Relaxed structures: Fm-3m Mg2Ge(111) on Fd-3m Si(100)

5 cells of Mg2Ge(111) on 6 of Si(100), with [1-21] along [011]; the film is strained by +2.8% and −1.1% in the plane and −0.2% along its normal. The learned potential PET-MAD placed the film on the substrate, for up to three pairs of terminations. DFT then relaxed up to 6 Å on each side of the interface, with the rest of the substrate held and the rest of the film rigid, and the same atoms of each slab alone.

The interface (35 Ge, 12 H, 70 Mg and 102 Si atoms), relaxed in r2SCAN+rVV10:
219
Lattice="-7.6806 0 0 -3.8403 -11.5209 0 0 0 61.44" pbc="T T F"
H -9.598 -9.861 6.553
H -5.758 -9.861 6.553
H -9.598 -6.021 6.553
H -5.758 -6.021 6.553
H -5.758 -2.181 6.553
H -1.918 -2.181 6.553
H -9.606 -7.83 7.703
H -5.766 -7.83 7.703
H -5.766 -3.99 7.703
H -1.926 -3.99 7.703
H -5.766 -0.15 7.703
H -1.926 -0.15 7.703
Si -9.601 -9.298 7.927
Si -5.761 -9.298 7.927
Si -5.761 -5.457 7.927
Si -1.921 -5.457 7.927
Si -5.761 -1.617 7.927
Si -1.921 -1.617 7.927
Si -7.682 -9.625 9.218
Si -3.842 -9.625 9.218
Si -7.682 -5.785 9.218
Si -3.842 -5.785 9.218
Si -7.682 -1.945 9.218
Si -3.842 -1.945 9.218
Si -7.68 -7.703 10.575
Si -3.84 -7.703 10.575
Si -7.68 -3.863 10.575
Si -3.84 -3.863 10.575
Si -7.68 -0.022 10.575
Si -3.84 -0.022 10.575
Si -9.601 -11.519 11.931
Si -5.761 -11.519 11.931
Si -9.601 -7.679 11.931
Si -5.761 -7.679 11.931
Si -5.761 -3.838 11.931
Si -1.921 -3.838 11.931
Si -9.601 -9.601 13.285
Si -5.76 -9.601 13.285
Si -5.76 -5.76 13.285
Si -1.92 -5.76 13.285
Si -5.76 -1.92 13.285
Si -1.92 -1.92 13.285
Si -7.681 -9.601 14.643
Si -3.84 -9.601 14.643
Si -7.681 -5.76 14.643
Si -3.84 -5.76 14.643
Si -7.681 -1.92 14.643
Si -3.84 -1.92 14.643
Si -7.681 -7.681 16.001
Si -3.84 -7.681 16.001
Si -7.681 -3.84 16.001
Si -3.84 -3.84 16.001
Si -3.84 0 16.001
Si 0 0 16.001
Si -9.601 -7.681 17.359
Si -5.76 -7.681 17.359
Si -5.76 -3.84 17.359
Si -1.92 -3.84 17.359
Si -5.76 0 17.359
Si -1.92 0 17.359
Si -9.601 -9.601 18.716
Si -5.76 -9.601 18.716
Si -5.76 -5.76 18.716
Si -1.92 -5.76 18.716
Si -5.76 -1.92 18.716
Si -1.92 -1.92 18.716
Si -7.681 -9.601 20.074
Si -3.84 -9.601 20.074
Si -7.681 -5.76 20.074
Si -3.84 -5.76 20.074
Si -7.681 -1.92 20.074
Si -3.84 -1.92 20.074
Si -7.681 -7.681 21.432
Si -3.84 -7.681 21.432
Si -7.681 -3.84 21.432
Si -3.84 -3.84 21.432
Si -3.84 0 21.432
Si 0 0 21.432
Si -9.601 -7.681 22.79
Si -5.76 -7.681 22.79
Si -5.76 -3.84 22.79
Si -1.92 -3.84 22.79
Si -5.76 0 22.79
Si -1.92 0 22.79
Si -9.601 -9.601 24.147
Si -5.76 -9.601 24.147
Si -5.76 -5.76 24.147
Si -1.92 -5.76 24.147
Si -5.76 -1.92 24.147
Si -1.92 -1.92 24.147
Si -3.838 -9.67 25.494
Si -7.688 -9.488 25.497
Si -3.819 -5.76 25.477
Si -7.688 -2.031 25.497
Si -3.839 -1.85 25.494
Si -7.709 -5.761 25.598
Si -7.718 -11.388 26.796
Si -3.824 -7.719 26.78
Si -3.825 -3.801 26.779
Si -7.717 -0.132 26.796
Si -7.726 -7.668 27.024
Si -7.729 -3.853 27.021
Si -5.8 -11.5 28.13
Si -5.8 -0.022 28.13
Si -5.66 -7.704 28.186
Si -5.662 -3.818 28.184
Si -9.756 -7.735 28.382
Si -2.077 -3.783 28.381
Si -5.243 -9.659 29.461
Si -5.237 -5.76 29.459
Si -5.244 -1.864 29.459
Si -10.421 -9.782 29.567
Si -2.763 -5.758 29.61
Si -2.742 -1.737 29.567
Mg -7.085 -10.205 31.295
Mg -7.087 -1.313 31.293
Mg -3.649 -7.91 31.392
Mg -7.02 -5.76 31.382
Mg -3.65 -3.607 31.394
Ge -9.768 -10.29 32.004
Ge -2.089 -1.226 32.004
Ge -2.078 -5.758 32.079
Ge -5.971 -8.025 32.547
Ge -5.971 -3.494 32.547
Mg -4.674 -10.345 33.084
Mg -8.544 -8.039 33.103
Mg -8.545 -3.477 33.103
Mg -4.674 -1.172 33.084
Mg -4.765 -5.759 33.369
Mg -9.82 -10.339 34.981
Mg -2.14 -1.177 34.981
Mg -5.984 -8.081 35.133
Mg -2.145 -5.758 35.051
Mg -5.985 -3.436 35.133
Ge -4.692 -10.422 35.897
Ge -8.583 -8.057 35.913
Ge -8.583 -3.459 35.912
Ge -4.692 -1.095 35.896
Ge -4.666 -5.758 36.042
Mg -7.271 -10.366 36.862
Mg -3.43 -8.062 36.862
Mg -7.271 -5.758 36.862
Mg -3.43 -3.454 36.862
Mg -7.271 -1.149 36.862
Mg -4.696 -10.365 38.693
Mg -8.536 -8.061 38.693
Mg -4.696 -5.757 38.693
Mg -8.536 -3.453 38.693
Mg -4.696 -1.149 38.693
Ge -7.263 -10.366 39.606
Ge -3.423 -8.062 39.606
Ge -7.263 -5.757 39.606
Ge -3.423 -3.453 39.606
Ge -7.263 -1.149 39.606
Mg -9.831 -10.366 40.517
Mg -5.991 -8.062 40.517
Mg -2.15 -5.758 40.517
Mg -5.991 -3.454 40.517
Mg -2.15 -1.149 40.517
Mg -7.256 -10.365 42.348
Mg -3.416 -8.061 42.348
Mg -7.256 -5.757 42.348
Mg -3.416 -3.453 42.348
Mg -7.256 -1.149 42.348
Ge -9.823 -10.366 43.261
Ge -5.983 -8.062 43.261
Ge -2.143 -5.757 43.261
Ge -5.983 -3.453 43.261
Ge -2.143 -1.149 43.261
Mg -4.711 -10.366 44.172
Mg -8.551 -8.062 44.172
Mg -4.711 -5.758 44.172
Mg -8.551 -3.454 44.172
Mg -4.711 -1.149 44.172
Mg -9.816 -10.365 46.003
Mg -5.976 -8.061 46.003
Mg -2.136 -5.757 46.003
Mg -5.976 -3.453 46.003
Mg -2.136 -1.149 46.003
Ge -4.703 -10.366 46.915
Ge -8.543 -8.062 46.915
Ge -4.703 -5.757 46.915
Ge -8.543 -3.453 46.915
Ge -4.703 -1.149 46.915
Mg -7.271 -10.366 47.827
Mg -3.43 -8.062 47.827
Mg -7.271 -5.758 47.827
Mg -3.43 -3.454 47.827
Mg -7.271 -1.149 47.827
Mg -4.696 -10.365 49.657
Mg -8.536 -8.061 49.657
Mg -4.696 -5.757 49.657
Mg -8.536 -3.453 49.657
Mg -4.696 -1.149 49.657
Ge -7.263 -10.366 50.551
Ge -3.423 -8.062 50.551
Ge -7.263 -5.758 50.551
Ge -3.423 -3.454 50.551
Ge -7.263 -1.149 50.551
Mg -9.828 -10.367 51.49
Mg -5.987 -8.063 51.49
Mg -2.147 -5.759 51.49
Mg -5.988 -3.454 51.49
Mg -2.147 -1.15 51.49
Mg -7.244 -10.366 53.283
Mg -3.404 -8.062 53.283
Mg -7.244 -5.757 53.283
Mg -3.404 -3.453 53.283
Mg -7.244 -1.149 53.283
Ge -9.8 -10.369 54.281
Ge -5.96 -8.064 54.281
Ge -2.119 -5.76 54.281
Ge -5.96 -3.456 54.281
Ge -2.119 -1.152 54.281
Mg -4.686 -10.366 54.961
Mg -8.526 -8.062 54.961
Mg -4.686 -5.758 54.961
Mg -8.526 -3.454 54.961
Mg -4.686 -1.149 54.961

The strained slab of Fm-3m Mg2Ge(111) alone (35 Ge and 70 Mg atoms), relaxed in r2SCAN+rVV10:
105
Lattice="-7.6806 0 0 -3.8403 -11.5209 0 0 0 38.4" pbc="T T F"
Mg -7.278 -10.363 7.498
Mg -3.438 -8.059 7.497
Mg -7.278 -5.755 7.498
Mg -3.438 -3.451 7.497
Mg -7.278 -1.146 7.497
Ge -9.845 -10.362 8.166
Ge -6.004 -8.058 8.167
Ge -2.164 -5.754 8.167
Ge -6.004 -3.45 8.167
Ge -2.164 -1.146 8.166
Mg -4.719 -10.362 9.163
Mg -8.56 -8.058 9.163
Mg -4.719 -5.754 9.163
Mg -8.56 -3.449 9.163
Mg -4.719 -1.145 9.163
Mg -9.816 -10.362 10.962
Mg -5.976 -8.057 10.962
Mg -2.136 -5.753 10.962
Mg -5.976 -3.449 10.962
Mg -2.136 -1.145 10.962
Ge -4.703 -10.361 11.894
Ge -8.543 -8.057 11.894
Ge -4.703 -5.753 11.894
Ge -8.543 -3.448 11.894
Ge -4.703 -1.144 11.894
Mg -7.271 -10.36 12.804
Mg -3.43 -8.056 12.804
Mg -7.271 -5.752 12.804
Mg -3.43 -3.448 12.804
Mg -7.271 -1.144 12.804
Mg -4.696 -10.36 14.635
Mg -8.536 -8.055 14.635
Mg -4.696 -5.751 14.635
Mg -8.536 -3.447 14.635
Mg -4.696 -1.143 14.635
Ge -7.263 -10.36 15.547
Ge -3.422 -8.056 15.547
Ge -7.263 -5.752 15.547
Ge -3.423 -3.448 15.547
Ge -7.263 -1.143 15.547
Mg -9.831 -10.36 16.459
Mg -5.991 -8.056 16.459
Mg -2.15 -5.752 16.459
Mg -5.991 -3.448 16.459
Mg -2.15 -1.144 16.459
Mg -7.256 -10.36 18.29
Mg -3.416 -8.055 18.29
Mg -7.256 -5.751 18.29
Mg -3.416 -3.447 18.29
Mg -7.256 -1.143 18.29
Ge -9.823 -10.36 19.202
Ge -5.983 -8.056 19.202
Ge -2.142 -5.752 19.202
Ge -5.983 -3.448 19.202
Ge -2.142 -1.143 19.202
Mg -4.71 -10.36 20.114
Mg -8.551 -8.056 20.114
Mg -4.71 -5.752 20.114
Mg -8.551 -3.448 20.114
Mg -4.71 -1.144 20.114
Mg -9.816 -10.36 21.945
Mg -5.976 -8.055 21.945
Mg -2.136 -5.751 21.945
Mg -5.976 -3.447 21.945
Mg -2.136 -1.143 21.945
Ge -4.703 -10.36 22.857
Ge -8.543 -8.056 22.857
Ge -4.703 -5.752 22.857
Ge -8.543 -3.448 22.857
Ge -4.703 -1.143 22.857
Mg -7.271 -10.36 23.769
Mg -3.43 -8.056 23.769
Mg -7.271 -5.752 23.769
Mg -3.43 -3.448 23.769
Mg -7.271 -1.144 23.769
Mg -4.696 -10.36 25.599
Mg -8.536 -8.055 25.599
Mg -4.696 -5.751 25.599
Mg -8.536 -3.447 25.599
Mg -4.696 -1.143 25.599
Ge -7.263 -10.361 26.493
Ge -3.423 -8.056 26.493
Ge -7.263 -5.752 26.493
Ge -3.423 -3.448 26.493
Ge -7.263 -1.144 26.493
Mg -9.828 -10.362 27.432
Mg -5.987 -8.057 27.432
Mg -2.147 -5.753 27.432
Mg -5.987 -3.449 27.432
Mg -2.147 -1.145 27.432
Mg -7.244 -10.36 29.225
Mg -3.404 -8.056 29.225
Mg -7.244 -5.752 29.225
Mg -3.404 -3.448 29.225
Mg -7.244 -1.143 29.225
Ge -9.8 -10.363 30.223
Ge -5.96 -8.059 30.223
Ge -2.119 -5.755 30.223
Ge -5.96 -3.45 30.223
Ge -2.119 -1.146 30.223
Mg -4.686 -10.361 30.903
Mg -8.526 -8.056 30.903
Mg -4.686 -5.752 30.903
Mg -8.526 -3.448 30.903
Mg -4.686 -1.144 30.903
